Relaxed structures: amorphous SiO2/HfO2 with an oxide layer of 75% Pa and 25% Ta

Each slab has the added oxide between SiO2 below and HfO2 above. Learned potentials melted, quenched and relaxed it. DFT then relaxed only its middle, for up to 12 steps.

A slab (Hf24O116Pa6Si24Ta2), relaxed in r2SCAN:
172
Lattice="10.5 0 0 0 10.5 0 0 0 30" pbc="T T F"
O 1.002 2.716 5.446
O 2.104 0.169 5.508
O 2.278 7.878 5.468
O 9.487 4.816 5.563
O 1.642 5.239 5.574
O 3.65 2.209 5.711
O 10.461 9.365 5.77
Si 0.465 4.179 5.988
Si 1.547 9.244 6.05
Si 2.14 1.703 6.061
O 7.857 9.764 6.117
O 6.905 5.936 6.211
O 4.192 6.049 6.153
Si 2.596 6.413 6.173
O 9.032 7.354 6.154
O 5.622 3.816 6.31
Si 8.516 5.862 6.424
O 6.033 1.217 6.483
Si 9.152 8.893 6.582
Si 4.952 2.414 6.659
Si 5.515 5.344 6.826
Si 6.982 0.121 7.185
O 0.287 3.91 7.578
O 2.01 1.713 7.697
O 2.138 6.531 7.728
O 1.738 9.137 7.653
O 8.753 5.523 7.988
O 6.092 9.52 8.015
O 8.085 0.843 8.168
O 4.447 2.524 8.209
O 9.304 9.105 8.217
O 5.449 5.414 8.461
Si 2.284 7.912 8.55
O 3.814 0.083 8.576
Si 3.244 1.565 8.739
Si 9.769 4.477 8.678
O 3.886 8.082 8.799
Si 4.805 9.402 8.986
Si 9.074 10.433 9.104
O 9.044 3.215 9.357
O 10.313 0.919 9.544
O 10.379 5.335 9.922
Si 5.011 5.537 9.984
O 1.623 7.669 10.001
O 3.396 5.647 10.153
O 2.91 1.641 10.336
Si 9.889 2.272 10.367
O 8.442 9.937 10.503
O 5.164 9.373 10.576
O 5.689 6.827 10.693
O 5.467 4.182 10.764
O 0.607 3.164 11.001
Si 2.453 6.668 11.003
Si 0.282 4.751 11.384
O 8.865 1.845 11.536
Si 5.008 8.052 11.524
Si 8.505 0.296 11.88
O 1.468 5.739 11.887
O 3.441 7.639 11.852
Si 2.952 1.755 11.963
O 3.368 3.315 12.23
Si 4.898 3.897 12.245
O 7.097 0.228 12.595
O 9.675 4.66 12.571
O 1.629 1.175 12.712
O 9.736 10.308 12.845
O 4.106 0.978 12.85
O 5.609 8.22 13.007
O 5.844 2.872 13.075
O 4.882 5.291 13.055
O 8.232 8.264 13.812
Si 4.959 1.819 13.975
Ta 0.446 0.554 14.081
Hf 6.874 9.665 14.222
O 10.043 2.127 14.498
Pa 9.127 4.144 14.576
Pa 5.038 6.589 14.642
O 7.463 5.917 14.697
O 2.779 6.273 14.719
O 10.014 6.492 14.82
O 5.759 0.8 14.942
Si 8.532 7.17 14.896
O 4.224 2.68 15.162
O 0.754 9.54 15.199
O 0.837 4.342 15.466
O 5.62 8.548 15.475
O 8.245 10.37 15.503
O 1.711 1.199 15.745
O 7.808 3.131 15.681
Pa 1.382 6.46 16.118
O 8.347 7.744 16.446
O 4.639 6.5 16.59
O 2.634 8.186 16.569
O 9.069 4.954 16.811
Pa 1.544 2.917 16.92
Pa 5.194 1.856 17.039
Hf 1.753 9.983 17.009
O 3.87 10.394 17.095
Hf 4.683 8.51 17.278
Hf 8.311 9.989 17.375
O 7.318 1.334 17.684
O 10.063 2.269 17.678
O 3.495 2.783 17.727
Hf 8.27 3.274 17.766
O 0.05 7.061 17.798
O 10.325 9.784 17.871
O 1.614 4.782 18.023
Ta 8.59 6.441 17.965
O 6.578 9.203 17.981
O 6.298 3.705 18.121
O 6.748 6.512 18.343
O 1.643 1.126 18.527
O 1.978 8.717 18.921
O 5.118 1.256 19.086
O 8.496 4.921 19.244
O 4.689 8.243 19.266
O 8.651 7.798 19.44
O 8.552 0.002 19.545
Hf 10.221 1.363 19.604
Hf 0.062 8.494 19.561
O 8.535 2.512 19.747
Hf 6.587 4.825 19.894
Hf 6.66 8.298 19.902
Hf 6.946 1.271 20.046
Hf 1.879 4.91 20.102
Pa 3.175 1.482 20.236
O 3.35 6.141 20.164
O 3.299 3.447 20.329
Hf 3.068 8.081 20.422
O 0.718 2.939 20.529
O 0.781 6.758 20.559
O 0.455 10.175 20.64
O 6.023 3.072 20.7
O 6.035 6.561 20.724
O 6.134 10.037 20.727
O 3.404 10.121 20.759
O 1.947 1.344 22.273
O 7.194 1.34 22.261
O 1.95 4.841 22.28
O 7.197 4.847 22.264
O 1.947 8.337 22.273
O 7.196 8.338 22.268
O 4.667 1.332 22.462
O 9.923 1.342 22.463
O 4.673 4.835 22.47
O 9.924 4.839 22.467
O 4.671 8.333 22.468
O 9.922 8.34 22.461
Hf 5.784 3.084 22.745
Hf 0.541 3.091 22.762
Hf 0.541 6.59 22.758
Hf 5.79 6.585 22.756
Hf 0.538 10.089 22.753
Hf 5.785 10.085 22.751
Hf 8.45 1.339 23.847
Hf 8.454 8.339 23.85
Hf 3.203 1.332 23.858
Hf 3.206 4.832 23.863
Hf 8.451 4.839 23.85
Hf 3.203 8.331 23.859
O 1.911 3.084 24.237
O 7.159 3.091 24.213
O 1.911 6.591 24.235
O 7.16 6.59 24.229
O 1.911 10.089 24.225
O 7.159 10.095 24.219
O 4.355 3.079 24.281
O 9.599 3.088 24.283
O 4.355 6.581 24.286
O 9.6 6.591 24.277
O 4.354 10.082 24.283
O 9.6 10.089 24.276

A slab (Hf24O116Pa6Si24Ta2), relaxed in r2SCAN:
172
Lattice="10.5 0 0 0 10.5 0 0 0 30" pbc="T T F"
O 8.038 7.598 5.375
O 9.515 9.741 5.398
O 1.297 8.131 5.461
O 1.598 0.231 5.625
O 1.614 5.299 5.578
O 8.597 4.931 5.761
O 2.584 2.646 5.875
O 6.602 9.758 5.854
Si 8.099 9.102 6.005
Si 0.568 9.525 5.958
O 4.185 0.449 6.336
Si 8.619 6.443 6.339
Si 1.216 6.733 6.302
O 0.085 3.268 6.373
Si 1.607 3.85 6.383
Si 2.69 1.112 6.458
O 10.165 6.702 6.741
Si 9.147 3.828 6.837
O 7.977 2.748 7.002
Si 5.559 10.349 6.994
O 2.138 6.81 7.637
O 8.351 9.051 7.617
O 0.426 9.484 7.585
O 6.371 1.012 7.741
O 7.773 6.522 7.712
O 2.039 4.202 7.901
O 2.243 1.185 8.027
O 9.152 0.88 8.202
Si 7.746 1.691 8.198
O 5.19 9.317 8.226
O 9.245 4.48 8.345
Si 9.56 9.828 8.372
Si 2.451 5.575 8.649
Si 8.066 5.465 8.892
O 4.051 5.562 8.895
O 6.657 4.666 8.972
O 6.069 7.06 9.323
Si 2.786 1.482 9.528
O 4.272 2.21 9.526
Si 5.761 8.587 9.533
O 7.139 2.086 9.71
Si 5.479 5.602 9.651
O 9.698 9.493 9.932
O 1.65 5.803 10.019
O 7.109 9.32 10.033
O 2.882 0.074 10.35
O 1.637 2.33 10.317
O 8.542 6.027 10.329
Si 5.653 1.969 10.439
O 4.585 8.567 10.641
Si 8.429 9.418 10.928
O 5.35 0.486 11.056
O 5.563 5.41 11.25
Si 4.086 9.972 11.241
Si 1.442 5.739 11.611
O 5.56 2.834 11.803
Si 8.951 6.591 11.792
O 8.332 0.17 11.943
Si 1.397 2.64 11.894
O 8.626 8.164 11.879
O 0.029 6.389 12.002
O 1.464 4.223 12.123
O 2.651 6.455 12.415
O 10.46 2.221 12.513
O 8.131 3.51 12.505
O 2.582 1.915 12.721
O 3.857 9.752 12.813
O 8.059 6.07 13.033
Pa 6.405 4.671 13.094
Si 9.26 2.836 13.408
O 4.13 4.324 13.443
Si 7.865 0.169 13.478
O 6.268 0.102 13.643
Si 3.548 5.835 13.623
Pa 4.406 1.944 13.745
O 4.924 6.711 13.742
O 8.549 1.5 14.15
O 6.063 2.807 14.345
Pa 5.038 8.927 14.505
O 8.491 9.545 14.463
O 9.63 3.719 14.714
O 2.604 5.766 14.959
O 0.15 7.758 14.965
O 3.769 0.259 15.166
O 0.639 0.891 15.508
O 3.392 2.692 15.629
O 6.947 4.893 15.57
O 6.892 7.553 15.62
Ta 8.855 7.933 15.624
O 3.569 8.105 15.569
Hf 1.748 7.643 16.116
Hf 8.623 4.403 16.329
O 5.93 9.742 16.31
Pa 9.336 0.795 16.359
Hf 2.442 0.975 16.526
Hf 2.737 4.378 16.522
O 9.023 6.336 16.637
O 1.315 5.897 17.022
O 9.25 9.133 16.959
O 1.587 9.512 16.962
O 1.366 2.837 17.052
O 4.489 5.186 17.095
O 8.736 2.562 17.195
Pa 6.185 6.331 17.422
O 4.417 0.589 18.005
O 4.829 8.008 18.101
Ta 5.777 9.784 18.139
O 7.407 0.345 18.23
O 10.255 0.785 18.346
O 7.526 4.77 18.271
O 7.282 7.929 18.514
O 2.304 7.777 18.6
O 2.12 0.926 18.712
O 2.481 4.325 18.7
Hf 0.965 2.695 19.027
Hf 1.133 6.069 19.002
Hf 0.988 9.483 18.978
O 10.277 4.597 19.069
O 10.309 7.547 19.171
O 4.861 6.033 19.854
Hf 3.697 0.915 20.035
Pa 8.566 0.867 19.993
O 4.721 2.615 19.972
Hf 8.489 4.279 20.016
Hf 3.812 7.815 19.984
O 4.83 9.645 20.048
Hf 8.546 7.963 20.08
Hf 3.832 4.335 20.214
O 9.865 2.546 20.257
O 9.896 9.68 20.254
O 2.276 9.564 20.54
O 2.234 2.628 20.631
O 7.394 2.661 20.579
O 2.336 6.109 20.639
O 7.878 6.112 20.632
O 7.426 9.603 20.65
O 3.469 0.864 22.252
O 8.719 0.864 22.256
O 3.466 4.364 22.254
O 8.719 4.364 22.258
O 3.469 7.864 22.25
O 8.72 7.863 22.256
O 0.94 0.864 22.444
O 6.191 0.864 22.448
O 0.939 4.365 22.448
O 6.189 4.362 22.448
O 0.94 7.865 22.447
O 6.193 7.863 22.447
Hf 2.055 2.615 22.735
Hf 7.306 2.614 22.74
Hf 2.054 6.116 22.734
Hf 7.306 6.112 22.738
Hf 2.056 9.614 22.733
Hf 7.307 9.614 22.738
Hf 4.719 0.862 23.837
Hf 9.972 0.863 23.839
Hf 4.718 4.362 23.838
Hf 9.969 4.363 23.842
Hf 4.719 7.863 23.835
Hf 9.97 7.864 23.84
O 3.423 2.616 24.21
O 8.675 2.616 24.215
O 3.422 6.118 24.209
O 8.673 6.115 24.214
O 3.424 9.617 24.207
O 8.675 9.616 24.213
O 0.617 2.612 24.262
O 5.866 2.613 24.265
O 0.616 6.114 24.263
O 5.864 6.112 24.26
O 0.617 9.614 24.26
O 5.866 9.612 24.26

A slab (Hf24O116Pa6Si24Ta2), relaxed in r2SCAN:
172
Lattice="10.5 0 0 0 10.5 0 0 0 30" pbc="T T F"
O 3.55 8.438 5.312
O 6.117 7.909 5.373
O 8.722 7.001 5.545
O 0.806 8.001 5.506
O 2.307 5.9 5.753
Si 2.321 7.546 5.934
O 5.354 0.035 5.971
O 6.654 5.325 6.014
Si 4.986 8.916 5.998
Si 7.18 6.887 6.104
O 6.625 2.439 6.376
Si 10.06 7.42 6.41
O 7.717 10.283 6.84
Si 6.469 0.862 6.896
O 0.992 3.598 6.947
Si 6.401 3.985 6.957
Si 1.484 5.181 7.002
O 0.138 6.085 7.171
O 4.889 4.062 7.526
O 2.421 7.739 7.549
O 9.618 8.591 7.462
O 7.299 7.582 7.59
O 4.834 8.659 7.605
Si 8.091 9.01 7.827
O 7.447 4.266 8.156
O 2.571 5.163 8.227
Si 1.266 2.675 8.282
O 0.709 1.144 8.394
Si 3.432 8.661 8.399
O 2.777 10.134 8.392
O 6.251 1.048 8.521
O 2.889 2.609 8.473
Si 3.678 4.028 8.593
O 7.839 9.541 9.318
Si 1.62 0.214 9.392
O 0.701 3.372 9.646
Si 6.842 0.228 9.818
Si 7.622 4.447 9.761
O 3.812 8.181 9.904
O 7.962 5.996 10.139
O 3.896 4.329 10.153
O 1.06 9.513 10.364
O 8.728 3.531 10.475
O 6.304 3.812 10.452
O 1.974 1.299 10.558
O 5.606 10.058 10.592
O 7.643 1.167 10.82
Si 0.936 2.468 10.985
Si 4.452 9.099 11.104
Si 4.938 3.84 11.273
Si 8.548 2.3 11.53
O 10.099 1.812 11.62
Si 8.49 6.563 11.586
O 10.139 6.622 11.637
O 3.266 9.952 11.754
Si 1.716 9.506 11.898
O 4.53 2.466 12.012
O 1.694 3.274 12.121
O 7.777 7.896 12.096
O 1.907 7.877 12.306
O 4.963 8.11 12.291
O 5.045 4.995 12.403
O 8.091 5.375 12.637
Si 0.73 6.838 12.808
O 7.961 2.646 12.998
O 1.79 5.575 13.059
Hf 3.973 6.543 13.077
O 0.94 10.273 13.057
Si 1.817 3.988 13.549
Si 4.24 2.347 13.64
O 6.884 10.482 13.642
Hf 6.772 8.503 13.759
O 3.355 3.726 14.034
O 3.316 1.119 14.124
O 5.849 6.576 14.21
O 0.083 7.289 14.168
O 5.731 2.517 14.298
Pa 7.127 4.64 14.273
O 0.722 3.395 14.548
Ta 7.464 1.337 14.789
O 3.299 6.783 14.833
Pa 0.973 1.033 14.889
O 9.313 0.905 14.961
O 8.236 8.145 14.965
O 5.186 8.934 15.203
O 8.909 5.666 15.322
Si 9.512 7.238 15.425
O 8.024 3.208 15.533
O 1.957 10.126 15.9
O 5.644 4.626 15.951
O 6.701 0.915 16.439
O 4.036 1.922 16.42
Pa 4.724 6.802 16.368
Pa 4.143 10.285 16.44
O 2.963 4.728 16.732
O 10.297 7.782 16.71
O 0.753 2.022 16.876
Pa 9.676 3.871 16.925
Ta 4.42 3.61 17.076
O 3.496 8.353 17.186
O 6.364 7.479 17.269
O 0.501 5.31 17.409
O 8.302 5.084 17.779
O 2.888 0.115 18.336
O 4.754 5.322 18.313
O 8.446 2.523 18.392
O 5.765 3.005 18.441
Pa 1.296 8.374 18.371
O 5.422 10.057 18.362
O 0.281 10.246 18.453
O 3.085 2.975 18.595
Hf 1.998 4.765 18.623
O 8.014 9.97 18.61
Hf 6.863 1.136 18.733
Hf 1.367 1.415 18.894
O 2.579 6.635 18.998
Hf 6.866 4.741 19.114
Hf 6.648 8.42 19.09
O 0.443 3.416 19.16
O 6.448 6.529 19.716
O 10.332 8.114 19.732
Hf 9.376 9.843 20.146
Hf 3.925 10.098 20.096
O 5.329 1.213 20.227
Hf 4.384 6.27 20.249
O 4.906 8.302 20.192
Hf 9.31 2.779 20.283
Hf 4.242 2.909 20.326
O 2.332 8.863 20.31
O 0.025 1.152 20.429
O 7.931 1.246 20.568
O 2.705 1.349 20.624
O 8.09 4.396 20.595
O 2.802 4.664 20.589
O 5.377 4.517 20.682
O 7.831 8.564 20.688
O 3.85 2.995 22.309
O 9.1 2.992 22.307
O 3.851 6.484 22.307
O 9.1 6.489 22.306
O 3.854 9.984 22.303
O 9.106 9.986 22.306
O 1.321 2.987 22.498
O 6.571 2.989 22.501
O 1.322 6.486 22.498
O 6.572 6.487 22.503
O 1.326 9.987 22.505
O 6.577 9.986 22.495
Hf 2.437 1.239 22.788
Hf 7.689 1.239 22.783
Hf 2.441 4.738 22.789
Hf 7.69 4.738 22.789
Hf 2.441 8.236 22.785
Hf 7.692 8.236 22.789
Hf 5.103 2.987 23.894
Hf 10.352 2.987 23.892
Hf 5.103 6.485 23.895
Hf 10.354 6.486 23.892
Hf 5.106 9.985 23.887
Hf 10.353 9.986 23.894
O 0.997 1.239 24.317
O 3.806 1.24 24.258
O 6.247 1.234 24.308
O 9.054 1.241 24.26
O 1.001 4.735 24.315
O 3.807 4.744 24.268
O 6.251 4.734 24.319
O 9.058 4.744 24.265
O 1.002 8.235 24.315
O 3.81 8.238 24.257
O 6.252 8.239 24.315
O 9.06 8.239 24.264

A slab (Hf24O116Pa6Si24Ta2), relaxed in r2SCAN:
172
Lattice="10.5 0 0 0 10.5 0 0 0 30" pbc="T T F"
O 10.174 3.996 5.329
O 0.719 6.55 5.397
O 10.313 9.225 5.489
O 7.575 3.194 5.631
O 9.475 1.37 5.72
O 2.319 4.42 5.707
O 6.128 1.006 5.807
Si 9.132 2.937 6.037
O 4.923 3.544 5.981
Si 0.816 5 5.961
Si 0.765 8.012 6.1
O 4.152 6.164 6.249
O 2.261 8.677 6.16
Si 6.217 2.586 6.308
Si 10.264 0.127 6.374
O 5.412 8.695 6.383
Si 3.755 4.588 6.48
O 3.888 0.28 6.56
O 1.303 0.606 6.59
Si 5.433 10.312 6.701
Si 2.505 10.096 6.962
Si 4.936 7.294 7.126
O 9.269 3.171 7.641
O 0.504 5.069 7.559
O 6.242 6.45 7.573
O 0.287 7.834 7.645
O 9.679 10.195 7.836
O 6.409 2.52 7.933
O 3.454 4.271 8.044
O 8.171 8.088 7.994
O 6.099 10.469 8.184
Si 9.75 4.507 8.426
O 4.032 7.667 8.43
Si 9.619 8.668 8.394
O 8.523 5.543 8.553
Si 7.463 6.754 8.566
O 2.544 9.824 8.555
Si 6.594 1.3 8.994
Si 3.486 8.867 9.434
O 3.277 2.272 9.562
Si 3.558 3.891 9.587
O 7.907 0.916 9.867
O 10.294 4.113 9.924
O 6.703 6.724 10.004
O 9.763 8.41 10.002
O 4.405 10.063 10.033
O 5.608 1.823 10.136
O 4.918 4.599 10.192
Si 4.172 1.153 10.362
O 2.359 4.54 10.463
O 2.801 8.172 10.711
Si 5.713 5.806 10.927
Si 0.896 4.343 11.098
Si 7.862 0.709 11.509
Si 9.41 8.448 11.599
O 4.748 6.805 11.718
O 3.65 1.225 11.853
O 0.474 5.675 11.916
O 8.755 9.886 11.872
O 6.41 0.503 12.143
O 8.598 2.056 12.135
O 6.693 5.203 12.103
O 8.467 7.19 12.1
Si 3.553 7.813 12.128
O 0.962 3.102 12.229
O 0.227 8.224 12.535
O 4.128 9.061 12.95
Si 7.759 6.062 13.005
Si 0.899 6.803 13.02
O 2.495 6.989 13.022
Pa 4.706 0.57 13.532
Ta 9.492 2.524 13.738
O 5.5 2.724 13.704
Si 1.919 2.956 13.67
O 8.526 4.878 13.858
O 10.096 0.857 14.043
O 2.632 1.608 14.07
O 2.744 4.287 14.054
O 6.917 6.747 14.268
O 0.437 6.323 14.505
O 0.57 3.257 14.64
O 6.304 10.232 14.605
Pa 6.238 4.057 14.893
O 8.143 2.528 15.041
O 8.88 8.518 15.109
O 1.838 9.045 15.059
Hf 6.756 8.508 15.393
Pa 0.062 9.768 15.605
Hf 1.766 5.037 15.669
O 4.011 0.226 16.023
O 4.972 8.117 16.099
Pa 9.021 6.356 16.211
O 2.667 6.676 16.225
O 4.748 4.599 16.26
O 5.9 2.345 16.391
O 10.322 4.796 16.61
O 7.322 4.55 16.685
Pa 3.103 8.564 16.799
O 9.586 0.699 16.881
Hf 7.964 1.878 17.005
O 7.536 7.428 16.993
O 0.118 7.739 16.997
O 6.925 0.111 17.144
Ta 5.117 0.803 17.339
O 1.434 10.252 17.309
O 2.066 4.257 17.496
Pa 5.35 4.164 18.246
O 4.588 9.736 18.389
O 4.141 2.126 18.451
O 9.366 2.665 18.455
Hf 0.395 4.299 18.586
O 4.558 5.982 18.601
O 9.363 6.059 18.623
O 6.824 2.347 18.701
Hf 0.412 0.795 18.796
O 2.361 7.824 18.89
Hf 0.384 7.587 18.968
O 9.979 9.443 18.994
O 1.229 2.685 19.438
O 1.238 5.747 19.736
O 1.917 0.41 19.946
O 6.915 4.536 19.893
O 6.892 0.064 20.053
Hf 3.216 6.157 20.071
O 7.073 7.895 20.114
Hf 3.013 2.057 20.187
Hf 8.211 2.685 20.171
Hf 8.114 6.115 20.236
Hf 5.281 9.424 20.199
Hf 8.457 9.449 20.284
O 3.915 4.161 20.403
O 9.403 0.926 20.571
O 9.41 4.253 20.662
O 9.629 7.627 20.731
O 4.432 0.677 20.79
O 4.363 7.683 20.775
O 3.043 2.474 22.342
O 8.294 2.477 22.347
O 3.034 5.96 22.345
O 8.284 5.961 22.347
O 3.041 9.464 22.344
O 8.293 9.464 22.345
O 0.317 2.466 22.537
O 5.568 2.47 22.54
O 0.311 5.963 22.541
O 5.56 5.969 22.546
O 0.318 9.461 22.534
O 5.563 9.465 22.541
Hf 4.453 0.719 22.829
Hf 9.704 0.713 22.827
Hf 4.447 4.217 22.832
Hf 9.694 4.213 22.833
Hf 4.447 7.716 22.832
Hf 9.699 7.712 22.83
Hf 1.785 2.466 23.925
Hf 7.036 2.469 23.929
Hf 1.78 5.961 23.929
Hf 7.031 5.966 23.933
Hf 1.784 9.461 23.925
Hf 7.034 9.466 23.927
O 3.075 0.717 24.293
O 8.327 0.718 24.294
O 3.071 4.215 24.303
O 8.321 4.217 24.308
O 3.072 7.714 24.3
O 8.324 7.714 24.298
O 0.636 0.711 24.352
O 5.887 0.717 24.355
O 0.63 4.213 24.359
O 5.88 4.217 24.361
O 0.632 7.714 24.357
O 5.882 7.721 24.362

A slab (Hf24O116Pa6Si24Ta2), relaxed in r2SCAN:
172
Lattice="10.5 0 0 0 10.5 0 0 0 30" pbc="T T F"
O 3.506 0.895 5.281
O 6.03 0.002 5.408
O 0.724 1.404 5.431
O 8.492 1.073 5.509
O 3.828 8.836 5.72
Si 4.524 10.298 5.944
Si 2.151 1.126 6.164
Si 9.848 1.529 6.288
O 7.426 4.479 6.337
O 1.508 7.546 6.281
Si 7.138 0.727 6.354
O 4.62 3.964 6.393
O 1.972 4.996 6.49
O 9.909 5.659 6.571
O 9.697 3.078 6.695
Si 2.565 8.672 6.764
O 6.497 2.115 6.924
O 1.912 10.171 6.886
Si 6.124 3.7 6.996
Si 8.919 4.444 7.043
Si 0.924 6.165 6.955
O 2.488 2.455 7.06
Si 3.104 3.962 7.06
O 7.571 10.186 7.537
O 4.598 0.019 7.582
O 9.974 0.565 7.601
O 3.237 8.404 8.239
Si 8.942 10.105 8.42
O 6.092 4.233 8.539
O 3.309 4.565 8.525
O 0.801 6.593 8.524
O 8.658 4.427 8.662
O 9.435 8.549 8.654
Si 4.135 9.627 8.867
Si 0.041 7.671 9.49
Si 7.305 4.555 9.552
O 5.306 8.972 9.759
O 3.121 10.432 9.822
O 8.742 0.264 9.873
O 4.41 2.663 9.919
Si 3.2 3.777 9.928
O 1.67 3.194 9.981
O 1.111 8.683 10.155
O 7.408 5.972 10.311
O 6.377 1.058 10.526
O 0.82 0.782 10.606
O 6.995 3.472 10.722
O 9.82 6.92 10.717
Si 1.817 10.013 10.695
Si 5.722 2.47 10.863
Si 7.736 0.368 11.125
Si 1.233 2.215 11.206
Si 5.664 9.009 11.336
O 3.423 4.484 11.408
Si 8.597 6.149 11.429
O 7.242 9.351 11.495
O 9.041 4.721 12.023
O 2.61 2.104 12.101
O 5.198 7.656 12.116
O 4.849 10.202 12.076
O 0.187 2.656 12.332
O 2.25 9.881 12.255
O 8.293 1.182 12.396
O 5.17 2.744 12.399
Si 3.627 3.31 12.552
O 7.978 6.921 12.677
Si 3.609 10.171 13.092
Pa 8.927 3.144 13.449
Si 4.974 7.65 13.742
O 3.813 8.804 14.01
O 3.659 0.872 14.15
O 3.361 3.526 14.109
Si 7.945 7.554 14.145
O 8.904 8.887 14.073
O 6.576 0.84 14.445
O 4.442 6.371 14.446
O 6.421 8.129 14.352
O 7.35 3.583 14.742
Ta 8.211 0.009 14.8
O 9.529 1.373 14.807
O 0.079 3.862 14.784
Pa 1.552 2.068 15.041
Pa 5.24 2.341 15.306
O 8.315 6.475 15.317
O 1.526 10.488 15.272
O 5.22 4.416 16.146
Ta 2.942 9.466 16.186
O 2.612 7.607 16.297
O 2.323 4.637 16.412
Hf 3.902 5.948 16.401
O 4.824 9.671 16.387
O 7.843 9.855 16.423
O 3.28 2.001 16.491
O 0.798 2.488 16.843
Pa 7.204 5.163 16.808
Pa 0.392 4.871 16.851
O 5.734 6.828 16.913
O 5.976 2.135 17.073
O 9.12 4.06 17.385
Pa 6.226 8.83 17.828
O 2.505 9.84 17.879
O 8.019 6.57 18.286
Hf 2.585 2.524 18.405
O 3.479 6.201 18.414
O 0.544 6.425 18.505
O 6.86 4.26 18.644
O 6.011 0.123 18.777
O 4.192 3.755 18.788
O 0.933 3.94 18.807
O 8.077 9.207 18.914
Hf 2.466 7.915 19.041
O 0.592 8.859 19.026
O 7.849 1.882 19.109
O 4.404 8.579 19.052
Hf 5.826 2.404 19.248
O 1.04 1.389 19.274
Hf 9.735 2.481 19.308
Hf 9.447 7.748 19.288
O 3.8 1.325 19.4
Hf 4.111 5.226 20.238
O 5.827 6.378 20.32
Hf 7.654 0.114 20.44
Hf 0.802 5.241 20.427
Hf 7.41 5.341 20.378
Hf 4.523 10.2 20.409
Hf 0.639 10.296 20.451
O 9.364 6.301 20.621
O 2.386 6.573 20.592
O 9.516 1.042 20.703
O 9.6 3.803 20.749
O 2.452 3.973 20.849
O 2.537 9.365 20.752
O 5.976 1.238 20.911
O 5.954 3.861 20.855
O 6.189 9.142 20.933
O 9.504 9.054 20.93
O 0.76 5.043 22.517
O 4.245 5.044 22.517
O 7.75 5.043 22.513
O 0.758 10.294 22.521
O 4.254 10.292 22.525
O 7.757 10.293 22.527
O 0.759 2.517 22.72
O 4.257 2.516 22.718
O 7.761 2.518 22.715
O 0.753 7.768 22.713
O 4.252 7.768 22.718
O 7.754 7.767 22.71
Hf 2.507 3.634 23.006
Hf 6.007 3.633 22.999
Hf 9.51 3.632 23.002
Hf 2.503 8.885 23.006
Hf 6.004 8.885 23.009
Hf 9.505 8.885 23.005
Hf 0.759 1.046 24.109
Hf 4.258 1.047 24.109
Hf 7.76 1.05 24.109
Hf 0.753 6.299 24.102
Hf 4.25 6.295 24.103
Hf 7.752 6.297 24.098
O 2.51 2.196 24.536
O 6.011 2.197 24.528
O 9.508 2.197 24.535
O 2.504 5.005 24.479
O 6 5.004 24.468
O 9.503 5.006 24.469
O 2.499 7.447 24.532
O 6.005 7.444 24.531
O 9.5 7.447 24.529
O 2.506 10.254 24.481
O 6.007 10.255 24.482
O 9.512 10.254 24.479
